Relaxed structures: amorphous SiO2/HfO2 with an oxide layer of 75% Sn and 25% B

Each slab has the added oxide between SiO2 below and HfO2 above. Learned potentials melted, quenched and relaxed it. DFT then relaxed only its middle, for up to 12 steps.

A slab (B2Hf24O111Si24Sn6), relaxed in r2SCAN:
167
Lattice="10.5 0 0 0 10.5 0 0 0 29" pbc="T T F"
O 8.595 2.858 5.284
O 10.207 0.818 5.548
O 0.786 3.398 5.46
O 5.875 2.416 5.605
O 2.65 5.409 5.622
O 3.262 2.797 5.758
O 3.583 8.041 5.832
O 1.741 9.798 5.824
Si 10.053 2.413 5.886
O 4.184 0.282 6.044
Si 7.246 3.088 6.185
Si 2.167 3.931 6.163
O 9.866 8.601 6.242
Si 4.482 1.883 6.289
O 5.073 6.066 6.396
Si 3.532 6.531 6.436
O 7.477 7.368 6.433
Si 3.209 9.513 6.419
Si 0.245 10.005 6.358
O 7.181 4.684 6.467
Si 6.567 6.095 6.97
Si 8.673 8.107 7.266
O 10.048 2.59 7.496
O 7.49 2.323 7.594
O 2.063 4.099 7.797
O 4.572 2.184 7.878
O 0.291 10.341 7.948
O 2.935 6.519 7.956
O 3.147 9.309 8.022
O 8.343 9.506 8.061
Si 8.811 2.454 8.516
O 8.938 7.068 8.535
O 6.499 6.269 8.591
O 5.488 10.37 8.796
Si 2.335 5.307 8.868
Si 9.527 10.202 8.958
Si 4.888 1.362 9.214
Si 4.061 9.695 9.296
O 8.966 1.147 9.425
O 8.598 3.703 9.469
Si 7.695 6.781 9.576
O 1.027 5.708 9.739
O 3.563 0.645 9.934
O 3.455 4.849 9.971
O 5.675 2.343 10.204
O 7.301 8.18 10.265
O 4.24 8.474 10.317
O 10.059 9.607 10.37
O 7.97 5.74 10.784
Si 8.554 4.235 10.982
Si 0.624 5.496 11.311
O 6.948 0.066 11.371
O 10.085 4.274 11.494
Si 3.523 5.065 11.578
Si 7.204 8.999 11.65
Sn 6.486 1.855 11.887
Si 4.449 8.055 11.886
O 7.707 3.353 12.045
O 4.272 6.441 11.953
O 10.498 6.778 12.012
Si 9.954 9.802 11.974
O 1.989 5.123 12.128
O 4.208 3.799 12.343
O 5.958 8.352 12.447
O 8.627 8.956 12.425
O 9.889 0.846 12.551
O 3.427 8.874 12.764
O 0.709 9.134 12.761
O 2.317 1.298 12.885
O 5.426 1.588 13.548
Sn 3.493 2.575 13.679
Sn 2.272 10.031 13.84
Hf 0.232 7.3 13.898
Si 9.998 1.203 14.161
O 10.034 2.792 14.492
O 10.473 5.457 14.565
O 4.609 5.29 14.774
O 0.654 0.279 14.913
O 8.682 0.6 14.858
O 1.861 8.222 14.921
O 9.363 8.193 14.894
O 1.865 3.64 14.952
O 3.663 0.176 15.225
B 5.165 6.52 15.233
Si 0.243 4.034 15.265
O 4.403 7.621 15.354
O 4.338 2.904 15.491
Sn 5.521 0.833 15.572
Sn 6.03 4.217 15.689
O 6.437 6.307 15.727
O 6.788 2.418 15.974
Si 2.911 7.622 16.017
Hf 9.171 9.647 16.117
O 6.853 9.88 16.095
Sn 3.063 4.347 16.36
O 2.389 6.159 16.38
O 10.483 4.167 16.883
O 7.517 4.509 17.196
O 4.896 4.53 17.364
O 2.986 8.53 17.364
O 0.234 8.551 17.442
O 10.41 0.561 17.477
O 8.186 8.159 17.553
O 5.353 0.91 17.651
Hf 7.062 6.41 17.901
O 7.947 0.928 17.983
O 5.647 7.958 17.973
Hf 1.62 10.017 17.963
Hf 7.149 2.705 18.107
O 2.463 1.469 18.181
O 2.38 3.984 18.19
Hf 6.849 9.674 18.152
B 2.174 2.697 18.936
Hf 10.238 4.559 18.864
O 8.786 6.087 18.878
O 8.836 2.979 19.148
Hf 9.796 7.933 19.105
Hf 9.574 0.921 19.236
Hf 4.237 1.034 19.326
Hf 4.157 8.103 19.262
Hf 4.228 4.62 19.374
O 3.356 6.34 19.429
O 8.526 9.625 19.505
O 3.12 9.834 19.451
O 0.842 2.745 19.562
O 5.83 2.781 19.613
O 6.003 5.926 19.587
O 0.586 6.274 19.63
O 0.578 9.818 19.686
O 5.646 9.849 19.752
O 3.277 2.787 19.907
O 4.732 1.012 21.331
O 9.983 1.018 21.325
O 4.729 4.516 21.329
O 9.977 4.517 21.326
O 4.731 8.016 21.332
O 9.98 8.009 21.329
O 2.008 1.011 21.527
O 7.26 1.012 21.518
O 2.006 4.512 21.532
O 7.256 4.512 21.519
O 2.008 8.006 21.53
O 7.258 8.013 21.52
Hf 0.894 2.761 21.813
Hf 6.142 2.761 21.81
Hf 0.892 6.259 21.819
Hf 6.142 6.262 21.809
Hf 0.895 9.759 21.812
Hf 6.142 9.762 21.813
Hf 3.479 1.009 22.917
Hf 8.729 1.012 22.909
Hf 3.48 4.51 22.918
Hf 8.726 4.511 22.91
Hf 3.48 8.008 22.919
Hf 8.727 8.011 22.911
O 2.331 2.76 23.343
O 4.773 2.761 23.283
O 7.579 2.762 23.336
O 10.02 2.764 23.282
O 2.333 6.259 23.349
O 4.776 6.262 23.285
O 7.58 6.262 23.334
O 10.021 6.261 23.29
O 2.331 9.758 23.342
O 4.773 9.764 23.288
O 7.581 9.762 23.337
O 10.021 9.765 23.279

A slab (B2Hf24O111Si24Sn6), relaxed in r2SCAN:
167
Lattice="10.5 0 0 0 10.5 0 0 0 29" pbc="T T F"
O 2.804 2.815 5.234
O 8.186 3.61 5.215
O 4.209 0.537 5.445
O 5.684 2.677 5.381
O 9.304 6.249 5.472
O 7.726 0.898 5.599
O 0.268 4.088 5.555
O 0.856 7.983 5.657
Si 4.201 2.12 5.807
Si 7.235 2.443 5.89
Si 9.264 4.665 5.888
O 8.827 8.846 5.898
O 6.186 9.282 5.878
O 3.549 8.567 5.965
Si 1.425 3.113 6.125
Si 9.853 7.605 6.208
Si 4.667 9.713 6.266
Si 7.643 9.903 6.291
O 0.707 1.694 6.519
Si 2.077 8.446 6.64
O 1.689 9.894 7.245
O 4.124 2.274 7.413
O 8.797 4.752 7.443
O 7.365 2.613 7.512
O 1.978 3.761 7.511
Si 0.971 0.713 7.802
O 10.065 7.369 7.834
O 2.145 7.383 7.873
O 4.688 10.034 7.854
O 7.71 10.076 7.901
Si 2.926 2.761 8.38
Si 7.881 3.848 8.43
O 10.11 0.345 8.565
O 1.993 1.491 8.81
O 6.565 4.787 8.754
Si 0.854 7.152 8.837
Si 8.743 10.157 9.136
O 1.421 5.789 9.448
Si 4.614 10.319 9.462
O 3.12 3.676 9.692
O 8.468 3.487 9.861
O 8.621 8.663 9.879
O 4.364 1.318 10.124
O 0.435 3.639 10.141
O 3.491 9.332 10.129
O 6.053 9.92 10.115
Si 5.894 4.939 10.205
O 0.491 8.02 10.161
Si 1.819 4.479 10.261
O 8.299 0.61 10.394
O 4.594 5.943 10.382
O 9.375 5.957 10.374
Si 9.505 7.545 10.637
Si 9.572 4.322 10.702
O 5.61 3.506 10.841
Si 6.964 0.148 11.225
O 6.793 5.913 11.255
Si 4.907 2.19 11.459
Si 5.375 6.591 11.721
Si 3.62 8.84 11.67
O 2.039 4.71 11.83
O 5.104 8.171 11.806
O 6.187 1.313 11.987
O 2.478 7.752 12.249
O 9.474 4.083 12.264
O 9.353 7.789 12.296
O 7.434 9.639 12.44
O 3.945 2.507 12.706
O 0.569 10.351 12.739
O 3.384 9.997 12.775
O 4.795 5.925 13.051
Hf 2.874 5.837 13.242
Sn 9.219 9.667 13.274
O 0.571 6.075 13.4
B 0.239 1.03 13.502
O 1.006 2.093 13.471
Hf 0.393 3.988 13.669
Si 9.839 6.971 13.728
Sn 2.049 8.996 13.921
O 9.449 0.876 14.185
O 10.366 8.448 14.418
O 2.266 4.411 14.471
O 8.598 6.478 14.519
Sn 3.678 2.589 14.738
O 2.574 7.195 14.806
O 9.558 3.776 15.049
O 4.651 0.981 15.427
O 4.678 4.109 15.351
O 5.145 8.849 15.525
O 2.527 9.921 15.564
O 2.132 2.279 15.916
Si 4.127 10.072 16.029
O 7.202 3.713 16.111
Sn 8.754 2.35 16.187
Hf 8.479 5.407 16.284
O 0.268 5.783 16.53
Sn 2.228 6.212 16.535
O 6.66 6.256 16.513
O 0.053 1.429 16.63
B 1.462 1.493 16.762
Hf 5.487 4.419 17.132
Sn 5.489 7.815 17.192
O 4.19 6.279 17.392
O 9.577 9.392 17.499
O 9.164 3.746 17.644
O 4.191 9.682 17.642
O 8.134 1.414 17.795
O 1.966 7.712 17.838
O 1.874 0.825 17.892
O 4.436 3.009 17.956
O 2.27 4.811 17.966
O 8.933 6.399 17.995
Hf 10.181 0.48 18.477
Hf 0.251 4.65 18.522
Hf 10.393 7.911 18.516
O 6.77 4.541 18.915
O 6.367 7.702 18.907
O 1.015 2.944 19.121
Hf 2.856 9.904 19.343
Hf 3.015 2.939 19.361
Hf 8.073 2.984 19.441
O 0.853 9.556 19.411
Hf 2.812 6.395 19.53
O 0.831 6.254 19.556
Hf 7.681 6.433 19.605
O 3.668 1.116 19.97
O 9.237 1.379 19.992
O 9.17 4.581 20.009
O 3.784 4.7 20.046
O 9.1 7.89 20.009
O 3.68 8.162 19.954
O 2.618 2.897 21.66
O 7.869 2.905 21.663
O 2.623 6.403 21.659
O 7.871 6.402 21.664
O 2.622 9.909 21.663
O 7.873 9.902 21.664
O 5.147 2.901 21.857
O 10.397 2.903 21.859
O 5.149 6.403 21.86
O 10.399 6.401 21.853
O 5.151 9.903 21.854
O 10.399 9.902 21.861
Hf 4.032 1.151 22.147
Hf 9.285 1.152 22.147
Hf 4.036 4.652 22.143
Hf 9.283 4.652 22.148
Hf 4.037 8.154 22.145
Hf 9.285 8.151 22.148
Hf 1.37 2.901 23.246
Hf 6.618 2.901 23.247
Hf 1.371 6.4 23.242
Hf 1.371 9.902 23.249
Hf 6.62 9.902 23.247
Hf 6.622 6.401 23.25
O 2.664 1.153 23.623
O 7.912 1.154 23.618
O 2.665 4.651 23.613
O 7.914 4.654 23.622
O 2.665 8.154 23.615
O 7.915 8.152 23.62
O 0.222 1.153 23.675
O 5.471 1.151 23.673
O 0.224 4.654 23.672
O 5.473 4.652 23.672
O 0.224 8.149 23.673
O 5.474 8.155 23.675

A slab (B2Hf24O111Si24Sn6), relaxed in r2SCAN:
167
Lattice="10.5 0 0 0 10.5 0 0 0 29" pbc="T T F"
O 7.322 1.73 5.208
O 6.641 9.567 5.287
O 9.236 10.458 5.316
O 0.609 8.67 5.433
O 7.77 4.581 5.526
O 7.495 7.1 5.474
O 1.306 0.767 5.676
O 10.034 6.24 5.739
Si 7.697 0.242 5.76
O 2.22 6.694 5.933
O 4.83 7.526 5.875
Si 6.352 8.117 6.02
Si 0.179 10.134 5.971
O 3.028 2.708 6.146
Si 7.357 3.101 6.114
Si 8.454 5.959 6.116
O 4.219 4.967 6.236
Si 0.727 7.261 6.233
Si 3.73 6.478 6.5
O 5.844 3.1 6.732
Si 1.938 1.7 6.848
Si 4.263 3.494 6.903
O 8.655 2.882 7.043
O 7.672 0.173 7.394
O 0.671 2.4 7.649
O 6.643 8.289 7.602
O 0.143 10.117 7.601
O 8.443 6.073 7.749
O 0.541 7.594 7.834
O 2.887 0.908 7.935
O 3.634 6.554 8.097
Si 9.725 2.888 8.23
Si 7.491 9.409 8.403
O 3.903 3.24 8.495
Si 0.024 8.908 8.682
O 10.012 4.357 8.865
O 8.918 8.846 8.933
Si 8.693 5.296 9.121
Si 3.477 1.799 9.164
O 7.468 4.299 9.443
O 4.84 1.055 9.54
O 9.39 1.905 9.552
Si 3.854 6.661 9.695
O 6.761 9.951 9.698
O 4.894 5.501 9.934
O 0.905 8.943 10.025
O 2.304 6.587 10.22
O 8.95 6.341 10.306
Si 6.068 0.692 10.434
O 2.563 1.892 10.495
O 4.434 7.952 10.601
O 7.062 2.025 10.678
Sn 6.042 4.214 10.761
Si 8.688 1.677 10.991
Si 1.452 7.735 10.994
O 4.588 3.115 11.414
B 9.71 6.163 11.429
O 8.519 0.149 11.611
O 0.211 7.017 11.688
O 5.892 0.095 11.911
Si 3.088 2.702 11.852
O 1.927 3.854 12.048
O 9.476 5.093 12.245
Si 3.987 7.921 12.196
O 2.411 8.315 12.153
O 9.343 2.382 12.318
Si 7.282 9.903 12.425
O 6.571 4.949 12.462
O 7.374 8.302 12.575
O 4.357 6.449 12.769
Sn 0.284 3.923 13.035
O 3.271 1.927 13.254
O 4.599 8.901 13.348
Si 5.475 5.509 13.527
O 7.374 10.341 14.002
O 4.589 4.38 14.248
O 0.403 7.51 14.21
Hf 8.816 1.249 14.316
O 10.085 10.238 14.264
O 6.716 2.496 14.63
O 10.381 2.754 14.619
O 6.357 6.316 14.637
Sn 7.063 8.145 14.57
Sn 4.58 2.453 14.7
B 4.332 8.824 14.701
Si 10.235 8.79 14.949
O 0.948 4.888 14.983
O 3.174 8.595 15.342
O 5.463 8.813 15.541
O 8.736 8.36 15.579
O 4.135 0.893 15.782
Si 0.023 3.847 15.893
Sn 1.347 6.792 15.852
O 9.038 4.49 16.102
O 8.725 1.582 16.22
O 0.607 8.704 16.331
Hf 7.315 3.273 16.393
O 4.185 3.323 16.681
O 3.039 6.409 16.749
O 0.578 3.408 17.324
Hf 4.019 8.442 17.274
O 0.06 6.51 17.395
O 6.408 4.632 17.522
O 6.381 1.957 17.631
Sn 4.308 1.502 17.708
Hf 4.284 5.057 17.763
O 0.1 10.448 17.85
O 5.166 6.952 17.924
Hf 9.705 8.48 17.951
O 4.982 10.101 17.985
O 8.531 3.226 18.206
Hf 9.114 1.219 18.306
Hf 9.269 5.185 18.339
O 8.114 9.874 18.259
O 8.264 7.06 18.377
O 2.594 8.968 18.486
O 2.543 1.472 18.73
O 2.901 4.369 18.927
Hf 1.401 3.265 19.317
Hf 1.414 10.271 19.341
Hf 6.795 3.256 19.433
Hf 6.564 6.62 19.399
Hf 6.469 10.371 19.371
O 0.077 4.755 19.733
O 5.297 4.945 19.742
O 0.008 8.685 19.734
O 7.809 1.438 19.829
O 0.104 1.574 19.777
O 5.215 1.626 19.768
O 7.86 5.016 19.811
O 5.856 8.501 19.882
O 1.271 3.255 21.476
O 6.519 3.26 21.469
O 1.273 6.761 21.475
O 6.521 6.757 21.467
O 1.272 10.257 21.479
O 6.521 10.257 21.469
O 3.99 3.258 21.661
O 9.245 3.259 21.669
O 3.995 6.759 21.669
O 9.243 6.761 21.663
O 3.994 10.261 21.662
O 9.246 10.258 21.669
Hf 5.11 1.51 21.948
Hf 5.11 8.51 21.948
Hf 10.362 1.509 21.961
Hf 5.107 5.008 21.95
Hf 10.358 5.011 21.954
Hf 10.362 8.508 21.959
Hf 2.524 3.257 23.058
Hf 7.771 3.258 23.055
Hf 2.524 6.758 23.059
Hf 7.771 6.758 23.054
Hf 2.528 10.258 23.06
Hf 7.774 10.257 23.055
O 1.229 1.51 23.436
O 6.478 1.511 23.422
O 1.226 5.012 23.427
O 6.474 5.009 23.426
O 1.232 8.507 23.434
O 6.478 8.509 23.423
O 3.673 1.508 23.478
O 8.919 1.508 23.482
O 3.668 5.004 23.479
O 8.916 5.011 23.478
O 3.674 8.511 23.478
O 8.92 8.506 23.482

A slab (B2Hf24O111Si24Sn6), relaxed in r2SCAN:
167
Lattice="10.5 0 0 0 10.5 0 0 0 29" pbc="T T F"
O 9.89 1.242 5.128
O 2.17 0.05 5.169
O 4.675 0.869 5.194
O 7.197 1.579 5.371
O 4.207 8.718 5.531
O 5.341 3.475 5.65
Si 0.76 0.581 5.822
Si 3.661 10.243 5.799
Si 5.706 1.906 5.914
O 4.379 6.017 5.908
O 2.787 3.875 6.011
Si 8.631 1.666 6.122
Si 4.265 4.461 6.363
Si 4.683 7.5 6.521
O 0.191 9.733 6.528
O 1.183 1.843 6.747
O 8.65 3.185 6.711
O 0.354 4.46 6.679
O 6.298 7.531 6.783
Si 1.56 3.396 6.958
O 8.454 5.859 7.086
Si 9.352 4.511 7.315
O 8.646 0.603 7.364
O 3.704 10.429 7.424
O 5.608 1.663 7.531
Si 7.62 7.162 7.67
O 8.622 8.437 7.667
Si 9.533 9.768 7.671
O 3.813 7.754 7.877
O 4.452 4.374 7.988
Si 4.726 0.668 8.454
O 2.054 3.38 8.504
O 9.582 4.357 8.911
Si 3.214 4.356 9.062
O 6.938 6.723 9.061
O 10.303 9.613 9.103
O 5.717 10.066 9.149
O 2.554 5.823 9.175
Si 3.205 7.304 9.278
O 3.82 1.277 9.655
O 10.445 6.943 9.68
O 2.093 8.369 9.748
Si 0.488 8.445 10.023
Si 9.963 5.436 10.158
O 4.467 7.226 10.25
Si 6.053 6.916 10.403
O 3.734 3.862 10.496
Si 5.912 9.728 10.738
O 8.652 5.811 10.993
Si 3.459 0.676 11.127
O 6.582 8.307 11.052
O 0.499 4.817 11.278
O 6.024 5.578 11.271
O 6.839 0.347 11.415
O 1.906 0.522 11.392
O 8.844 2.984 11.371
O 4.391 9.884 11.392
O 6.149 2.926 11.576
O 0.305 8.985 11.563
Si 4.59 3.353 11.722
Sn 7.541 4.447 11.777
O 9.819 0.912 11.923
O 4.075 1.807 12.197
B 9.005 1.953 12.188
Si 0.586 10.467 12.178
Si 0.675 4.873 12.902
Sn 6.143 1.201 13.011
O 4.543 4.226 13.024
O 2.232 5.226 13.137
O 8.171 1.88 13.392
O 10.418 6.127 13.619
O 0.274 3.491 13.698
O 7.727 4.524 13.733
O 0.928 0.1 13.764
Si 3.545 4.994 14.005
O 5.905 10.154 14.153
O 6.069 2.58 14.541
Si 7.625 3.115 14.476
O 4.271 6.361 14.465
B 0.268 0.311 14.939
Si 0.078 6.512 15.194
O 3.333 4.067 15.317
O 9.739 10.018 15.311
O 1.27 7.593 15.54
O 3.798 0.986 15.598
Sn 10.496 3.303 15.705
O 9.161 7.152 15.67
O 0.691 1.359 15.819
O 8.527 3.032 15.794
Hf 5.159 10.13 15.94
O 0.408 5.168 16.072
Hf 4.375 2.702 16.32
Sn 4.75 6.429 16.342
O 4.15 8.373 16.371
O 5.856 4.735 16.563
Hf 9.1 8.789 16.693
O 6.054 1.355 16.766
O 7.075 9.085 16.766
Hf 2.122 7.994 17.305
O 3.21 6.274 17.648
O 2.781 2.488 17.699
O 10.488 2.925 17.828
O 2.304 9.978 17.847
O 0.237 7.445 17.924
O 10.109 10.239 17.935
Hf 1.194 1.177 18.043
O 5.746 6.762 18.193
O 5.007 10.088 18.277
O 5.068 3.166 18.365
Sn 6.557 4.718 18.474
Hf 6.283 1.408 18.688
Sn 6.454 8.64 18.656
O 8.439 5.256 18.858
O 8.391 8.144 18.897
O 7.593 2.905 19.026
O 7.434 10.425 19.388
Hf 9.497 3.354 19.511
Hf 9.8 6.703 19.492
O 2.769 8.105 19.486
Hf 3.504 2.943 19.679
Hf 3.913 6.411 19.669
Hf 3.544 9.973 19.684
O 2.361 1.191 19.828
Hf 9.349 10.024 19.751
O 2.853 4.775 19.883
O 10.235 1.412 20.01
O 4.957 1.357 20.208
O 0.063 4.919 20.179
O 5.494 5.05 20.161
O 5.231 8.383 20.223
O 10.498 8.464 20.293
O 4.016 3.133 21.834
O 9.267 3.126 21.83
O 4.009 6.642 21.838
O 9.261 6.636 21.831
O 4.007 10.139 21.835
O 9.257 10.137 21.828
O 1.294 3.134 22.022
O 6.544 3.135 22.022
O 1.287 6.636 22.029
O 6.536 6.637 22.032
O 1.285 10.137 22.029
O 6.535 10.135 22.03
Hf 0.173 1.386 22.314
Hf 5.423 1.386 22.317
Hf 0.178 4.882 22.313
Hf 5.427 4.883 22.319
Hf 0.172 8.387 22.315
Hf 5.42 8.388 22.323
Hf 2.76 3.134 23.416
Hf 8.011 3.131 23.413
Hf 2.758 6.636 23.42
Hf 8.011 6.634 23.416
Hf 2.756 10.137 23.419
Hf 8.008 10.135 23.415
O 1.609 1.389 23.844
O 4.051 1.387 23.792
O 6.861 1.387 23.843
O 9.301 1.381 23.788
O 1.614 4.883 23.843
O 4.055 4.885 23.788
O 6.867 4.882 23.843
O 9.306 4.88 23.781
O 1.609 8.387 23.842
O 4.05 8.392 23.795
O 6.862 8.385 23.846
O 9.302 8.386 23.786

A slab (B2Hf24O111Si24Sn6), relaxed in r2SCAN:
167
Lattice="10.5 0 0 0 10.5 0 0 0 29" pbc="T T F"
O 2.688 8.373 5.147
O 8.114 7.74 5.244
O 5.634 8.903 5.186
O 8.917 5.226 5.479
O 0.233 7.231 5.468
O 9.83 2.774 5.691
O 2.514 5.866 5.816
Si 4.132 8.754 5.848
O 7.098 3.295 5.895
Si 9.237 6.753 5.907
O 1.936 1.716 5.967
Si 1.753 7.309 5.994
Si 7.04 8.724 5.991
O 4.945 4.82 6.137
O 4.581 2.198 6.156
Si 8.638 3.799 6.192
O 7.721 10.191 6.21
Si 0.407 1.832 6.518
O 3.812 10.216 6.456
O 10.269 0.332 6.563
Si 5.612 3.394 6.56
Si 3.354 1.25 6.668
Si 3.883 5.871 6.712
O 4.424 7.41 6.737
Si 8.854 0.055 7.322
O 9.16 6.843 7.53
O 6.888 8.104 7.512
O 1.863 7.658 7.614
O 8.757 3.938 7.819
O 0.353 2.418 8.057
O 3.043 1.366 8.236
O 8.46 1.379 8.172
O 5.71 3.415 8.165
O 3.432 5.638 8.267
Si 8.254 7.881 8.384
O 9.001 9.326 8.367
Si 9.342 2.672 8.65
Si 2.546 6.866 8.892
O 3.712 7.667 9.722
Si 3.176 1.452 9.797
Si 5.594 3.193 9.761
O 7.953 7.481 9.925
O 1.448 6.596 10.051
O 4.091 0.184 10.233
O 4.072 2.739 10.185
O 9.416 3.13 10.174
O 1.688 1.265 10.354
O 6.725 2.225 10.393
O 5.742 4.679 10.378
Si 4.38 7.708 11.165
O 5.611 8.804 11.169
O 9.787 6.675 11.548
Si 8.257 7.143 11.495
O 9.744 0.808 11.618
Sn 8.379 2.24 11.562
Si 0.881 6.569 11.589
Si 4.599 10.024 11.567
Si 0.849 0.98 11.714
Si 5.843 5.235 11.87
O 7.309 5.899 11.975
O 4.672 6.377 11.988
O 1.183 5.045 12.1
O 3.473 8.83 12.07
O 1.459 10.141 12.346
O 1.237 2.356 12.523
O 1.478 7.703 12.592
O 8.058 8.319 12.604
O 4.774 0.52 12.778
B 2.084 8.98 12.825
Si 0.608 3.782 12.895
O 9.463 3.513 12.969
O 5.548 4.07 12.973
O 7.232 1.994 13.106
Si 6.273 2.968 13.941
Si 7.839 8.323 14.234
O 2.548 9.353 14.262
Sn 3.875 0.576 14.5
O 0.782 4.041 14.496
O 6.989 6.994 14.606
O 7.014 9.647 14.707
O 2.49 1.8 14.901
O 5.471 1.914 14.945
O 7.206 3.898 14.924
O 9.29 8.248 15.015
Hf 9.311 3.369 15.115
O 3.534 4.564 15.053
O 3.218 6.955 15.057
B 3.905 5.83 15.303
O 8.598 1.586 15.512
O 9.081 5.308 15.746
Hf 2.171 3.396 15.951
Sn 7.053 5.657 16.029
Hf 7.055 0.586 16.057
O 5.031 6.036 16.125
Hf 2.719 8.506 16.126
O 4.203 10.082 16.231
Sn 9.702 7.039 16.505
O 0.233 2.894 16.565
O 1.082 7.514 16.775
O 3.029 2.288 17.547
O 6.372 4.548 17.536
O 7.951 6.994 17.53
O 7.875 10.041 17.503
O 2.525 4.769 17.64
O 5.843 1.137 17.819
O 2.214 9.843 17.84
O 8.235 3.014 17.881
Hf 4.557 5.334 18.025
Hf 3.899 0.578 18.11
O 3.399 7.274 18.076
Sn 9.974 2.362 18.315
O 10.166 5.869 18.304
Sn 1.513 6.524 18.712
O 10.129 0.544 18.946
Hf 6.843 3.462 19.243
O 4.763 3.653 19.188
O 5.076 9.614 19.207
Hf 7.023 10.329 19.198
O 0.724 3.357 19.339
O 5.528 6.439 19.288
Hf 2.656 3.285 19.385
O 0.077 8.106 19.372
Hf 8.712 6.854 19.503
Hf 1.088 9.904 19.521
O 2.615 1.224 19.876
Hf 4.396 7.867 19.861
O 7.387 1.617 20.049
O 7.797 5.085 20.03
O 2.519 5.319 20.049
O 7.667 8.532 20.025
O 2.487 8.464 20.148
O 3.846 3.323 21.719
O 9.097 3.315 21.721
O 3.852 6.815 21.719
O 9.101 6.818 21.719
O 3.851 10.313 21.722
O 9.1 10.315 21.721
O 1.321 3.316 21.916
O 6.571 3.317 21.916
O 1.327 6.818 21.911
O 6.576 6.818 21.918
O 1.324 10.317 21.917
O 6.574 10.316 21.913
Hf 2.437 1.567 22.206
Hf 7.689 1.567 22.205
Hf 2.44 5.067 22.203
Hf 7.688 5.067 22.205
Hf 2.443 8.568 22.205
Hf 7.693 8.567 22.206
Hf 5.101 3.317 23.303
Hf 10.351 3.315 23.305
Hf 5.105 6.816 23.305
Hf 10.358 6.816 23.3
Hf 5.108 10.315 23.303
Hf 10.355 10.314 23.305
O 1.001 1.565 23.732
O 3.811 1.572 23.674
O 6.251 1.565 23.728
O 9.06 1.567 23.678
O 1.002 5.067 23.726
O 3.808 5.07 23.68
O 6.25 5.065 23.729
O 9.061 5.07 23.676
O 1.008 8.565 23.728
O 3.816 8.566 23.679
O 6.257 8.568 23.73
O 9.067 8.568 23.679
